Relaxed point defects in Na2SiP2 (Ibam)

Each is one defect in a periodic cell, named by the atoms that it adds and removes. Nearby atoms may have rearranged, and its site needn't be the most stable one. Unless it was free, the lattice is the bulk crystal's, which may come from another functional.

One P vacancy (Na20P19Si10, charge -1), relaxed in r2SCAN:
49
Lattice="3.1773 -5.7177 8.9785 3.1773 5.7177 8.9785 -9.532 -5.7177 2.9928" pbc="T T T"
Si 0.23 0.399 1.577
Na -2.036 -1.597 2.851
Na -5.583 -4.135 3.003
Si -0.049 0.013 4.568
Na -0.96 -4.102 5.934
P -4.389 -4.528 6.005
Na -4.125 -1.646 5.983
P -8.39 -6.882 6.086
P -1.208 -1.211 6.087
P 1.184 1.195 6.069
Na -7.268 -4.066 6.228
Si -3.192 -5.753 7.474
Si 0.01 -0.026 7.546
P -5.195 -1.256 8.831
Na -7.355 -7.388 8.901
P -4.411 -6.958 8.942
Na 0.925 -4.112 8.943
Na -2.272 -1.676 8.943
P -1.983 -4.59 8.977
Na -5.402 -4.123 9.04
P -1.134 1.245 9.019
Na 2.187 1.718 8.984
P 2.323 4.833 8.98
P 1.179 -1.235 9.054
Si -3.209 -5.802 10.444
Si -0.025 -0.01 10.522
P -2.007 -7.007 11.92
P -4.416 -4.596 11.911
Na -5.394 -7.762 12.011
Na -1.011 -4.051 11.996
Na -4.341 -1.678 11.984
P -1.341 -1.128 11.994
P 1.188 1.155 12.003
Na 4.162 1.658 12
P 1.889 -4.483 12.135
Na 2.275 -1.636 12.068
Si -3.205 -5.773 13.396
Si -0.05 -0.012 13.486
P 5.102 1.185 14.813
P -4.393 -6.956 14.875
P -2.014 -4.543 14.863
Na 0.956 -4.067 14.898
Na -2.312 -1.646 14.976
P 1.183 -1.209 14.958
Na 4.33 -1.602 15.13
Si -3.214 -5.752 16.374
Na -0.87 -4.103 17.747
Na 2.366 -1.584 17.964
Si -2.896 -5.407 19.342

One interstitial P atom (Na20P21Si10, charge +1), loosely relaxed in r2SCAN:
51
Lattice="3.1773 -5.7177 8.9785 3.1773 5.7177 8.9785 -9.532 -5.7177 2.9928" pbc="T T T"
Si 0.111 -0.052 1.514
P -8.014 -4.798 2.961
Na -2.145 -1.763 3.058
Si 0 0.038 4.472
P -1.279 -1.133 5.907
P -8.255 -6.893 6.029
P -4.171 -4.48 5.997
Na -0.969 -4.029 6.015
Na -4.182 -1.62 6.001
P 1.173 1.183 6.028
Na -7.13 -4.07 6.138
Si -3.153 -5.755 7.53
Si -0.102 -0.008 7.465
Na -7.483 -7.404 8.715
P -4.584 -6.888 8.852
P 0.813 -1.45 8.92
P -5.002 -1.093 8.903
P 2.159 4.548 8.92
Na 0.913 -4.257 9.012
Na -5.403 -3.962 9.01
Na -2.164 -1.771 8.972
P -1.119 1.255 9.038
Na 2.026 1.741 9.05
P -1.989 -4.731 9.184
Si -3.418 -5.889 10.467
Si -0.025 -0.094 10.491
Na -6.131 -6.784 11.277
Na 2.35 -1.74 11.641
P 1.975 -4.592 11.875
P 1.249 1.097 11.931
P -2.636 -7.403 12.032
P -4.496 -4.588 11.979
Na -1.026 -4.137 11.96
Na -3.993 -1.818 11.98
Na 4.102 1.659 12.008
P -1.045 -1.331 12.072
Na -2.017 1.342 12.137
P -4.533 -8.489 12.607
Si -3.401 -5.792 13.543
Si 0.155 -0.085 13.519
P -1.999 -4.551 14.781
Na 0.922 -4.043 14.893
Na -2.155 -1.654 14.932
Na 4.144 -1.629 14.871
P 5.223 1.257 14.978
P 1.284 -1.232 15.077
P -4.416 -6.882 15.184
Si -3.096 -5.619 16.453
Na 2.359 -1.661 17.858
Na -0.824 -3.963 18.092
Si -3.084 -5.697 19.342

One interstitial P atom (Na20P21Si10, charge +3), relaxed in r2SCAN:
51
Lattice="3.1773 -5.7177 8.9785 3.1773 5.7177 8.9785 -9.532 -5.7177 2.9928" pbc="T T T"
Si 0.028 0.003 1.411
Na -5.473 -4.083 2.874
Na -2.465 -2.008 3.412
Si -0.175 -0.182 4.434
P 0.934 1.195 5.771
P -8.342 -6.826 5.908
Na -0.854 -4.145 5.998
Na -7.137 -4.048 6.043
P -1.295 -1.318 5.986
P -4.111 -4.479 6.135
Na -4.242 -1.585 6.111
Si -0.104 -0.003 7.403
Si -2.982 -5.838 7.471
Na 1.248 -3.574 8.754
Na -7.224 -7.204 8.946
P 1.38 -0.853 8.861
P 1.802 4.646 8.872
P -4.22 -6.802 9.046
Na -2.307 -1.854 8.97
P -1.451 0.888 8.967
Na -5.559 -4.164 9.076
P -5.367 -1.27 9.065
P -1.452 -4.763 9.215
Na 2.381 1.795 9.173
P 0.235 -5.952 10.236
Si 0.027 0.031 10.447
Si -3.045 -5.728 10.62
P 1.631 -4.711 11.69
Na 2.218 -1.735 11.949
Na -4.033 -1.496 11.86
P 1.36 1.087 11.931
P -5.218 -10.175 11.957
Na -5.319 -7.255 12.029
P -4.23 -4.393 11.969
P -1.194 -1.046 12.023
Na 4.199 1.713 12.038
P -2.046 -6.966 12.168
Na -1.203 -3.834 12.192
Si 0.124 0.034 13.487
Si -3.217 -5.667 13.561
Na 0.874 -4.163 14.933
Na -2.185 -1.589 14.92
Na 4.174 -1.645 14.89
P 1.292 -1.293 14.929
P 5.201 1.391 14.923
P -4.412 -6.904 15.003
P -2.037 -4.471 15.05
Si -3.243 -5.699 16.491
Na 2.012 -2.149 17.712
Na -1.066 -4.029 17.882
Si -3.24 -5.555 19.388

One interstitial P atom (Na20P21Si10, charge +2, atomic moments summing to 0.5 μB), relaxed in r2SCAN:
51
Lattice="3.1773 -5.7177 8.9785 3.1773 5.7177 8.9785 -9.532 -5.7177 2.9928" pbc="T T T"
Si 0.101 -0.009 1.521
P -8.032 -4.718 2.977
Na -2.069 -1.787 3.053
Si -0.003 0.052 4.476
P -1.274 -1.135 5.904
P -8.264 -6.871 6.013
P -4.156 -4.483 6.001
Na -0.981 -4.03 6.016
Na -4.153 -1.615 5.965
P 1.184 1.176 6.037
Na -7.099 -4.13 6.203
Si -3.156 -5.777 7.531
Si -0.096 -0.021 7.467
Na -7.492 -7.415 8.695
P -4.592 -6.913 8.858
P 0.821 -1.467 8.921
P -4.996 -1.098 8.91
P 2.192 4.56 8.92
Na 0.898 -4.272 9.017
Na -5.404 -3.97 9.035
Na -2.153 -1.801 8.962
P -1.118 1.234 9.046
Na 2.003 1.755 9.042
P -1.998 -4.748 9.184
Si -3.431 -5.887 10.459
Si -0.023 -0.114 10.492
Na -6.139 -6.761 11.274
Na 2.331 -1.749 11.663
P 1.961 -4.576 11.889
Na -1.013 -4.121 11.947
P 1.283 1.055 11.93
P -2.633 -7.375 12.049
P -4.503 -4.568 11.959
Na -4.019 -1.791 11.998
Na 4.114 1.693 11.98
P -1.088 -1.308 12.078
Na -2.006 1.363 12.125
P -4.525 -8.424 12.693
Si -3.407 -5.755 13.519
Si 0.154 -0.097 13.519
P -2.037 -4.535 14.788
Na 0.914 -4.05 14.899
Na 4.124 -1.653 14.869
Na -2.168 -1.642 14.926
P 5.206 1.224 14.942
P -4.423 -6.911 15.15
P 1.281 -1.245 15.075
Si -3.083 -5.644 16.448
Na 2.362 -1.675 17.854
Na -0.792 -3.983 18.069
Si -3.092 -5.699 19.324

One interstitial Si atom (Na20P20Si11, charge +4), relaxed in r2SCAN:
51
Lattice="3.1773 -5.7177 8.9785 3.1773 5.7177 8.9785 -9.532 -5.7177 2.9928" pbc="T T T"
Si -0.126 0.05 1.468
Na -5.523 -3.93 2.859
Na -1.967 -2.144 3.253
Si -0.166 -0.142 4.495
P 0.98 1.195 5.816
P -8.455 -6.842 5.903
Na -7.124 -4.215 6.04
Na -0.906 -4.161 5.96
Na -4.125 -1.677 6.002
P -1.268 -1.321 6.006
P -4.153 -4.513 6.152
Si -0.1 0.004 7.434
Si -3.007 -5.845 7.48
Na 1.196 -3.548 8.705
Na -5.575 -4.208 8.938
P 1.353 -0.858 8.899
Na -7.309 -7.303 8.97
Na -2.374 -1.781 9.011
P -1.449 0.915 8.987
P -4.258 -6.832 9.057
P -1.559 -4.621 9.139
Na 2.342 1.799 9.116
P -5.45 -1.353 9.159
Si -3.054 -5.665 10.502
Si 0.001 -5.713 10.473
Si 0.005 0.035 10.477
P -1.571 -6.82 11.818
P 1.557 -4.623 11.81
P -5.416 -10.169 11.924
Na 2.374 -1.789 11.931
Na -4.13 -1.443 11.916
Na -5.397 -7.156 12.027
P -4.112 -4.443 12.018
P 1.464 0.906 11.962
P -1.349 -0.855 12.053
Na -1.19 -3.541 12.238
Si -2.942 -5.622 13.515
Si 0.104 0.008 13.516
P -4.073 -7.068 14.779
P 5.128 1.246 14.806
Na -5.242 -4.095 14.95
Na 4.135 -1.686 14.946
Na 0.918 -4.154 14.983
Na -2.223 -1.583 14.973
P 1.273 -1.312 14.952
P -1.936 -4.476 15.112
Si -3.173 -5.828 16.456
Na 1.956 -2.135 17.694
Na -1.105 -4.085 17.966
P 4.743 -1.092 18.106
Si -3.404 -5.622 19.399

One interstitial Si atom (Na20P20Si11, charge +3, atomic moments summing to 0.4 μB), loosely relaxed in r2SCAN:
51
Lattice="3.1773 -5.7177 8.9785 3.1773 5.7177 8.9785 -9.532 -5.7177 2.9928" pbc="T T T"
Si -0.114 0.047 1.421
Na -5.481 -3.926 2.87
Na -2.033 -2.09 3.283
Si -0.169 -0.125 4.475
P 0.986 1.197 5.816
P -8.462 -6.844 5.897
Na -7.147 -4.171 6.012
Na -0.903 -4.152 5.971
Na -4.153 -1.649 6.013
P -1.259 -1.303 6.005
P -4.154 -4.504 6.152
Si -0.082 0.005 7.44
Si -3 -5.831 7.501
Na 1.213 -3.641 8.684
P 1.333 -0.923 8.91
Na -7.301 -7.305 8.965
Na -5.552 -4.183 8.951
Na -2.327 -1.77 9.007
P -1.404 0.966 8.981
P -4.245 -6.834 9.066
P -5.335 -1.316 9.073
Na 2.307 1.796 9.095
P -1.561 -4.647 9.162
Si 0.001 -5.837 10.473
Si -3.066 -5.666 10.55
Si 0.007 0.029 10.474
P 1.557 -4.646 11.782
P -5.314 -10.169 11.937
Na -4.127 -1.491 11.905
Na -5.394 -7.217 12.038
P -1.666 -6.782 11.959
P -4.218 -4.443 12.007
Na 2.329 -1.778 11.95
P -1.324 -0.911 12.041
P 1.415 0.956 11.968
Na -1.219 -3.63 12.253
Si -3.058 -5.645 13.522
Si 0.086 0.009 13.514
P -4.199 -7.02 14.869
Na 4.157 -1.658 14.936
P 5.155 1.245 14.856
Na 0.909 -4.153 14.966
Na -5.282 -4.084 14.982
Na -2.228 -1.579 14.983
P 1.262 -1.301 14.952
P -1.967 -4.476 15.066
Si -3.174 -5.787 16.459
Na 2.036 -2.086 17.67
Na -1.07 -4.077 17.931
P 4.842 -1.06 17.965
Si -3.291 -5.649 19.396

P in place of one Na atom (Na19P21Si10, charge +2), relaxed in r2SCAN:
50
Lattice="3.1773 -5.7177 8.9785 3.1773 5.7177 8.9785 -9.532 -5.7177 2.9928" pbc="T T T"
Si -0.061 0.342 1.518
Na -2.119 -1.636 2.97
Na -5.376 -4.042 3.116
Si 0.077 0.098 4.433
P -8.322 -6.715 5.791
Na -0.996 -3.973 5.822
P -4.19 -4.467 5.948
P -1.151 -1.095 5.901
P 1.42 1.159 5.939
Na -4.09 -1.582 5.969
Na -7.051 -4.183 6.073
Si 0.155 -0.015 7.331
Si -3.13 -5.751 7.457
P -4.276 -7.202 8.714
Na -5.246 -3.928 8.908
P 1.165 -1.432 8.931
P -0.923 1.101 8.938
P 2.165 4.776 8.927
Na 0.565 -4.242 9.008
Na -2.204 -1.626 9.027
Na 2.062 1.84 8.962
Na -7.058 -7.346 9.071
P -5.066 -0.869 9.112
P -2.326 -4.549 9.212
P 3.283 -1.784 9.435
Si -3.368 -6.149 10.431
Si 0.124 -0.07 10.533
P -5.439 -9.567 11.943
P -1.919 -6.966 11.937
P 1.372 1.107 11.931
P -5.013 -5.667 12.008
Na -1.012 -4.112 11.995
Na -4.262 -1.526 11.961
P -1.21 -1.134 11.988
P 1.908 -4.401 12.068
Na 2.516 -1.623 12.213
Si -3.289 -6.109 13.51
Si 0.121 -0.018 13.458
P -2.224 -4.502 14.696
P 5.042 1.327 14.795
Na -5.261 -4.012 14.894
Na 0.862 -4.012 14.86
Na -2.211 -1.615 14.908
Na 4.266 -1.632 15.007
P 1.353 -1.155 14.981
P -4.149 -7.178 15.247
Si -3.132 -5.614 16.452
Na 2.192 -1.705 17.915
Na -0.599 -4.135 17.987
Si -3.254 -5.319 19.352

P in place of one Na atom (Na19P21Si10, charge -2), loosely relaxed in r2SCAN:
50
Lattice="3.1773 -5.7177 8.9785 3.1773 5.7177 8.9785 -9.532 -5.7177 2.9928" pbc="T T T"
Si -0.075 -0.158 1.567
P -8.314 -4.915 2.986
Na -5.428 -3.715 2.994
Na -2.161 -1.727 3.05
P 1.089 -1.294 3.105
Si -0.03 0.027 4.524
Na -7.434 -3.988 5.713
P -4.32 -4.44 5.947
P -1.467 -1.014 5.927
Na -4.304 -1.577 5.964
Na -0.922 -3.875 6.058
P 1.187 1.101 6.068
Si -3.067 -5.596 7.435
Si -0.224 0.025 7.475
P -4.191 -6.854 8.891
Na -5.445 -4.136 8.884
P -5.224 -1.255 8.928
P -1.877 -4.456 8.977
Na 1.108 -4.158 8.995
Na -2.325 -1.63 9.004
P 0.714 -1.324 8.969
P -1.347 1.289 8.978
Na 2.141 1.454 8.958
P 1.949 4.314 9.026
Na -6.755 -7.385 10.011
Si -3.103 -5.674 10.462
Si -0.205 0.032 10.479
Na 2.764 -1.612 10.915
P -4.469 -4.624 11.917
P 2.139 -4.393 11.937
Na -0.759 -3.82 11.875
P 1.218 1.121 11.854
P -4.933 -8.546 11.978
P -1.684 -6.534 11.984
Na 4.144 1.585 11.998
Na -4.139 -1.833 12.098
P -1.384 -1.036 12.054
Si -3.147 -5.626 13.436
Si 0.023 0.034 13.428
Na 4.072 -1.721 14.618
P 1.288 -1.066 14.909
P -4.208 -6.877 14.982
P -2.09 -4.322 14.977
Na 0.791 -3.922 15.023
P 5.149 1.206 15.055
Na -2.341 -1.457 15.19
Si -3.158 -5.609 16.485
Na 2.221 -1.6 17.878
Na -1.088 -3.972 18.216
Si -3.3 -5.923 19.429

P in place of one Na atom (Na19P21Si10, charge +1, atomic moments summing to 0.5 μB), relaxed in r2SCAN:
50
Lattice="3.1773 -5.7177 8.9785 3.1773 5.7177 8.9785 -9.532 -5.7177 2.9928" pbc="T T T"
Si -0.019 0.071 1.472
Na -2.177 -1.607 2.971
Na -5.414 -4 3.075
Si 0.087 -0.013 4.449
P -8.334 -6.913 5.869
Na -0.913 -4.041 5.896
P -1.151 -1.164 5.947
P 1.369 1.132 5.925
P -4.329 -4.512 5.973
Na -7.276 -4.088 5.968
Na -4.087 -1.635 5.981
Si -3.115 -5.718 7.445
Si 0.083 0.029 7.366
P -4.242 -7.08 8.812
Na -5.279 -4.077 8.915
P -1.109 1.138 8.918
Na 0.878 -4.048 8.971
Na -2.233 -1.624 9.004
P -5.112 -1.128 9.036
P 1.263 -1.148 8.984
Na 2.037 1.803 8.981
P 1.951 4.621 8.954
P -2.111 -4.513 9.09
Na -7.024 -7.378 9.263
Si -3.26 -5.937 10.43
Si 0.017 0.059 10.537
P -5.19 -10.129 11.943
P -1.918 -6.865 11.964
P -4.846 -5.171 11.972
P 2.038 -4.48 12
Na -0.878 -4.087 11.977
Na -4.24 -1.714 11.976
Na 2.371 -1.603 11.952
P -1.224 -1.146 11.962
P 1.227 1.228 11.978
Na 4.186 1.611 11.971
P -6.127 -7.035 12.213
Si -3.239 -5.908 13.505
Si 0.033 0.008 13.461
P -2.055 -4.516 14.835
Na 0.918 -4.031 14.911
Na 4.204 -1.676 14.9
P 1.3 -1.142 14.926
P 5.177 1.248 14.927
Na -2.243 -1.624 15.013
P -4.303 -6.997 15.123
Si -3.12 -5.676 16.47
Na 2.195 -1.665 17.906
Na -0.843 -4.132 18.028
Si -3.199 -5.635 19.435

P in place of one Na atom (Na19P21Si10, charge -1, atomic moments summing to 0.4 μB), relaxed in r2SCAN:
50
Lattice="3.1773 -5.7177 8.9785 3.1773 5.7177 8.9785 -9.532 -5.7177 2.9928" pbc="T T T"
Si -0.085 -0.09 1.608
Na -5.335 -3.895 3.029
Na -2.2 -1.708 3.063
Si -0.014 0.026 4.535
Na -7.379 -4.001 5.817
P -4.321 -4.455 5.933
P -1.421 -1.039 5.935
Na -0.942 -3.905 6.005
Na -4.279 -1.574 5.965
P -8.42 -6.971 6.067
P 1.235 1.093 6.058
Si -3.087 -5.623 7.425
Si -0.156 -0.001 7.469
P -4.226 -6.886 8.86
Na -5.38 -4.093 8.908
P -5.173 -1.182 8.942
P -1.949 -4.47 8.996
Na 0.941 -4.2 8.995
Na -2.279 -1.638 8.994
P 0.806 -1.351 8.964
P -1.267 1.269 8.973
Na 2.129 1.53 8.962
P 1.997 4.431 8.999
Na -6.807 -7.339 9.875
Si -3.171 -5.715 10.453
Si -0.148 -0.004 10.471
Na 2.699 -1.594 11.076
P -4.469 -4.6 11.923
P 1.227 1.111 11.866
P -5.237 -10.461 11.98
P -4.87 -8.442 12.003
P -1.835 -6.72 11.97
P 2.072 -4.4 11.985
Na -0.886 -3.918 11.955
P -1.365 -1.07 12.03
Na 4.148 1.612 11.983
Na -4.192 -1.773 12.061
Si -3.191 -5.665 13.439
Si 0.029 0.006 13.428
Na 4.085 -1.715 14.649
P -2.068 -4.353 14.919
P 1.293 -1.085 14.917
P -4.224 -6.879 15.023
Na 0.824 -3.945 15.014
P 5.164 1.27 15.004
Na -2.335 -1.497 15.161
Si -3.136 -5.585 16.468
Na 2.211 -1.61 17.889
Na -1.006 -3.984 18.166
Si -3.284 -5.822 19.374

Na in place of one P atom (Na21P19Si10, charge +2), relaxed in r2SCAN:
50
Lattice="3.1773 -5.7177 8.9785 3.1773 5.7177 8.9785 -9.532 -5.7177 2.9928" pbc="T T T"
Si -0.016 -0.035 1.229
Na -2.047 -1.594 2.902
Na -4.502 -3.602 3.239
Si 0.02 0.136 4.303
P -1.248 -1.098 5.743
P -8.32 -6.832 5.792
P 1.108 1.26 5.932
P -4.333 -4.477 6.005
Na -1.021 -3.999 6.016
Na -4.142 -1.554 6.033
Na -7.23 -4.047 6.093
Si -0.128 0.003 7.369
Si -3.246 -5.697 7.553
Na -7.433 -7.265 8.871
Na -2.171 -1.73 8.939
P 0.9 -1.353 8.87
P -4.524 -6.859 9.027
Na 0.7 -4.225 8.971
Na -5.446 -3.953 9.038
P -1.249 1.179 8.976
Na 2.031 1.495 8.981
P 1.798 4.363 9
P -2.132 -4.543 9.12
P -5.013 -1.012 9.267
Si -0.1 -0.097 10.454
Si -3.319 -5.777 10.591
Na -3.558 0.527 11.138
Na -5.806 -7.629 11.684
P 2.189 -4.319 11.667
Na -0.847 -3.985 11.877
P 1.228 1.02 11.942
Na 2.48 -1.531 11.988
P -1.407 -1.091 12.031
Na 4.158 1.665 12.032
P -1.893 -6.712 12.078
Na -4.284 -2.267 12.125
P -4.725 -4.976 12.151
Si -0.01 -0.058 13.52
Si -3.236 -5.776 13.64
Na 0.964 -4.017 14.741
Na -2.264 -1.554 14.95
P -2.072 -4.426 15.035
Na 4.074 -1.577 15.052
P 1.167 -1.186 15.057
P 5.246 1.308 15.231
P -4.223 -6.945 15.286
Si -3.097 -5.604 16.69
Na -0.824 -3.808 17.435
Na 2.074 -1.663 17.98
Si -3.281 -5.787 19.69

Si in place of one Na atom (Na19P20Si11, charge +3), relaxed in r2SCAN:
50
Lattice="3.1773 -5.7177 8.9785 3.1773 5.7177 8.9785 -9.532 -5.7177 2.9928" pbc="T T T"
Si -0.015 0.26 1.53
Na -2.146 -1.601 2.932
Na -5.341 -3.974 3.333
Si 0.115 0.024 4.477
P -8.303 -6.802 5.821
Na -1.042 -3.955 5.863
Na -4.002 -1.546 5.899
P -4.254 -4.442 6.037
P -1.08 -1.12 5.998
P 1.474 1.122 5.951
Na -7.114 -4.198 6.136
Si -3.105 -5.769 7.441
Si 0.254 -0.05 7.411
P -4.159 -7.298 8.676
P -0.863 1.143 8.917
Na 2.071 1.864 8.948
P 2.152 4.727 8.932
Na -5.181 -3.986 8.96
Na -2.097 -1.644 8.964
P -5.059 -0.817 9.027
Na -6.948 -7.275 9.08
P -2.234 -4.563 9.145
Na 0.636 -4.212 9.095
P 1.267 -1.428 9.117
Si -3.286 -6.141 10.349
Si 0.099 0.014 10.563
P -4.969 -5.48 11.76
P -5.362 -9.682 11.919
P -1.921 -6.925 11.946
Na 4.13 1.575 11.883
Na -1.001 -4.109 12.001
Na -4.221 -1.532 12.017
P -1.232 -1.099 12.001
P 1.235 1.255 11.988
P 1.929 -4.517 12.092
Na 1.888 -1.744 12.186
Si -5.98 -7.455 12.483
Si -3.469 -6.138 13.352
Si 0.043 0.07 13.491
P -4.954 -7.355 14.486
Na 4.256 -1.659 14.58
P -2.302 -4.697 14.663
P 5.027 1.41 14.85
Na -2.201 -1.686 14.929
P 1.345 -1.114 14.916
Na 0.944 -4.018 15.087
Si -2.92 -5.176 16.68
Na 2.305 -1.673 17.79
Na -0.408 -4.122 18.469
Si -3.275 -5.372 19.409

One Na vacancy (Na47P48Si24, charge -1), relaxed in r2SCAN:
119
Lattice="9.532 -5.7177 -8.9785 -9.532 -5.7177 -8.9785 6.3547 11.4354 -5.9857" pbc="T T T"
Si 6.343 -0.02 -22.463
P 5.166 1.201 -20.963
Na 8.551 1.636 -21.018
Na 4.133 -1.647 -20.937
Si 6.354 0.011 -19.46
Si 3.177 -5.752 -19.436
P 2.038 -4.496 -17.961
Na 5.372 -4.053 -17.968
Na 2.242 -1.641 -17.956
P 5.156 -1.172 -17.962
P 1.188 1.19 -17.964
P 7.543 1.211 -17.963
Na 4.137 1.648 -17.985
Na 10.471 1.657 -17.976
Si 3.178 -5.745 -16.484
Si 0.003 -0.014 -16.471
Si 6.348 0.019 -16.461
Na -0.746 -7.374 -15.424
P -1.967 -4.584 -14.992
P 4.38 -4.52 -14.978
Na 0.995 -4.107 -14.971
Na -2.198 -1.686 -14.983
Na 4.133 -1.641 -14.962
P 1.189 -1.206 -14.968
P 7.534 -1.188 -14.976
P -1.185 1.197 -14.981
P 5.165 1.206 -14.951
P 11.519 1.177 -14.974
Na 8.578 1.639 -14.954
Na 2.215 1.653 -14.989
Na -0.965 4.1 -14.965
Na 5.409 4.081 -15.003
Na 11.746 4.057 -14.963
P 1.948 4.549 -14.973
P 8.337 4.515 -14.965
P 14.67 4.491 -14.965
P 2.057 -6.936 -14.942
Na 7.304 -4.068 -14.939
Si -3.173 -5.747 -13.485
Si 3.22 -5.715 -13.464
Si -0.006 -0.001 -13.478
Si 6.362 -0.015 -13.459
Si 3.166 5.723 -13.483
Si 9.53 5.706 -13.466
Na 0.914 -7.345 -12.105
Na -5.42 -7.352 -12.004
P -2.003 -6.924 -11.971
P 4.409 -6.901 -11.953
P -4.37 -4.526 -11.992
P 1.991 -4.538 -11.967
P 8.346 -4.518 -11.961
Na -0.962 -4.1 -11.989
Na 5.406 -4.047 -11.961
Na 2.194 -1.65 -11.982
P -1.19 -1.204 -11.98
P 5.097 -1.167 -11.993
P 11.579 -1.215 -12.002
P -5.157 1.19 -11.964
P 1.172 1.207 -11.98
Na -2.24 1.642 -11.986
Na 4.097 1.654 -12
Na 7.306 4.041 -11.983
Na 0.938 4.09 -11.984
P -1.992 4.52 -11.972
P 4.364 4.527 -11.991
P 10.729 4.51 -11.975
P 1.972 6.911 -11.985
P 8.331 6.891 -11.964
Na 5.397 7.359 -11.976
Na 11.766 7.369 -11.988
Na -4.146 -1.651 -11.942
P 7.561 1.148 -11.943
Na 10.52 1.621 -11.941
Na 8.782 -1.65 -11.517
Si -3.193 -5.718 -10.486
Si 3.183 -5.73 -10.472
Si -0.006 0.002 -10.479
Si 6.279 0.008 -10.472
Si 3.168 5.718 -10.49
Si 9.534 5.697 -10.476
P -8.392 -4.509 -8.98
P -1.977 -4.535 -8.991
P 4.371 -4.534 -8.968
Na 0.958 -4.093 -8.981
Na 7.335 -4.099 -8.981
Na -5.465 -4.028 -8.986
Na 4.129 -1.663 -8.982
Na -2.213 -1.647 -8.988
P -5.091 -1.172 -8.979
P 1.178 -1.202 -8.982
P 7.396 -1.234 -8.982
P -1.186 1.207 -8.983
P 5.102 1.229 -8.979
Na 8.641 1.516 -8.975
Na 2.19 1.666 -8.975
Na -0.957 4.093 -8.967
Na 5.411 4.085 -9.003
P 1.961 4.542 -8.994
P 8.365 4.475 -8.982
P 4.377 6.901 -8.998
Na 7.31 7.332 -8.987
Si -0.01 0.002 -7.483
Si 6.278 0.002 -7.488
Si 3.177 5.709 -7.497
Na 2.187 -1.651 -5.978
Na -4.142 -1.638 -6.008
P -1.196 -1.2 -5.987
P 5.091 -1.179 -5.975
P 1.17 1.205 -5.982
Na 4.095 1.656 -5.954
P 4.4 4.528 -6.015
Na 5.404 7.34 -5.991
Na 0.906 4.092 -5.871
Si -0.009 0.001 -4.483
Si 3.21 5.717 -4.502
Na -2.206 -1.654 -2.972
P 1.18 -1.209 -2.996
Na 2.199 1.647 -2.93
Si -0.011 -0.021 -1.48

One Si vacancy (Na48P48Si23, charge -4), relaxed in r2SCAN:
119
Lattice="9.532 -5.7177 -8.9785 -9.532 -5.7177 -8.9785 6.3547 11.4354 -5.9857" pbc="T T T"
Na 4.812 -1.426 -21.485
Na 7.899 1.428 -21.485
P 5.07 1.346 -20.566
Si 3.193 -5.685 -19.503
Si 6.36 -0.006 -19.389
Na 2.367 -1.594 -18.214
Na 10.363 1.585 -18.19
Na 0.978 -7.35 -18.014
P 1.992 -4.508 -17.986
Na 5.449 -4.01 -18.035
P 1.159 1.193 -17.969
Na 4.17 1.652 -17.948
P 5.162 -1.204 -17.798
P 7.549 1.183 -17.79
Si 3.194 -5.705 -16.488
Si -0.003 -0.009 -16.474
Si 6.353 -0.012 -16.349
Na 4.13 -1.66 -15.051
Na 8.606 1.614 -15.08
Na 11.843 4.098 -15.053
P 2.024 -6.956 -15.018
P 4.364 -4.53 -14.959
Na 0.986 -4.105 -14.963
Na -2.212 -1.634 -14.989
P 1.189 -1.224 -14.994
P -1.155 1.217 -14.963
P 11.504 1.182 -15.018
Na 2.192 1.659 -14.96
Na 5.37 4.036 -14.985
P 1.992 4.54 -14.961
P 8.297 4.487 -14.962
Na -0.946 -7.358 -14.909
P -1.965 -4.525 -14.916
Na 7.3 -4.098 -14.9
P 7.559 -1.213 -14.85
P 5.141 1.16 -14.817
Na -1.624 4.297 -14.433
Si 3.167 -5.746 -13.489
Si 0.011 -0.023 -13.495
Si 3.19 5.71 -13.471
Si 9.504 5.696 -13.475
Si -3.183 -5.721 -13.419
Si 6.37 -0.04 -13.363
Na 0.918 -7.44 -12.052
P 8.329 -4.547 -12.127
P 4.328 -6.95 -11.991
P 1.938 -4.573 -11.994
P -4.368 -4.495 -11.957
Na 2.261 -1.69 -11.959
Na -4.162 -1.628 -12.006
P -1.203 -1.208 -12.001
P 11.533 -1.162 -12.029
P 1.24 1.141 -12.007
P -5.171 1.257 -12.018
Na 4.145 1.6 -11.977
Na 10.505 1.647 -12.002
Na 7.32 4.031 -12.01
P 4.385 4.473 -12.002
P 10.683 4.51 -11.979
P 2.006 6.888 -11.98
P 8.302 6.907 -11.988
P -1.985 -6.892 -11.912
Na -0.961 -4.085 -11.942
Na 8.597 -1.739 -11.901
P 5.177 -1.243 -11.872
P 7.579 1.148 -11.871
Na -2.215 1.635 -11.937
Na 0.865 4.084 -11.913
Na 5.383 7.341 -11.95
Na 11.842 7.325 -11.874
Na -5.521 -7.315 -11.726
Na 5.539 -4.168 -11.731
P -1.886 4.372 -11.606
Si 3.133 -5.761 -10.483
Si 0.025 -0.03 -10.513
Si 3.191 5.672 -10.504
Si 9.494 5.713 -10.49
Si -3.171 -5.677 -10.446
Si 6.363 -0.033 -10.387
P -8.265 -4.363 -9.347
P 4.324 -4.559 -8.993
P -1.956 -4.5 -8.952
Na -5.517 -4.085 -9.035
Na 0.967 -4.102 -8.969
Na -2.233 -1.636 -8.975
P 1.247 -1.235 -9.05
P -5.124 -1.138 -9.023
P -1.17 1.143 -9.015
Na 8.585 1.631 -8.956
Na -0.995 4.04 -8.97
Na 5.397 4.082 -9.011
P 1.99 4.496 -8.989
P 8.304 4.523 -8.98
P 4.395 6.871 -9.039
Na 4.2 -1.706 -8.922
P 7.529 -1.238 -8.891
P 5.161 1.196 -8.92
Na 2.2 1.624 -8.947
Na 7.306 7.421 -8.928
Na 7.986 -4.29 -8.418
Si 0.013 -0.069 -7.554
Si 3.181 5.72 -7.529
Si 6.356 -0.001 -7.423
P 5.061 10.086 -6.347
P -1.209 -1.237 -6.082
P 1.196 1.163 -6.094
Na 5.409 7.361 -6.061
Na -4.159 -1.675 -6.001
Na 4.097 1.636 -5.957
Na 0.935 4.058 -5.982
P 4.39 4.54 -6.013
Na 2.241 -1.659 -5.863
P 5.14 -1.168 -5.938
Si -0.006 -0.03 -4.577
Si 3.184 5.759 -4.53
P 1.203 -1.202 -3.129
Na -2.204 -1.683 -2.99
Na 2.167 1.653 -2.997
Si -0.012 -0.006 -1.551
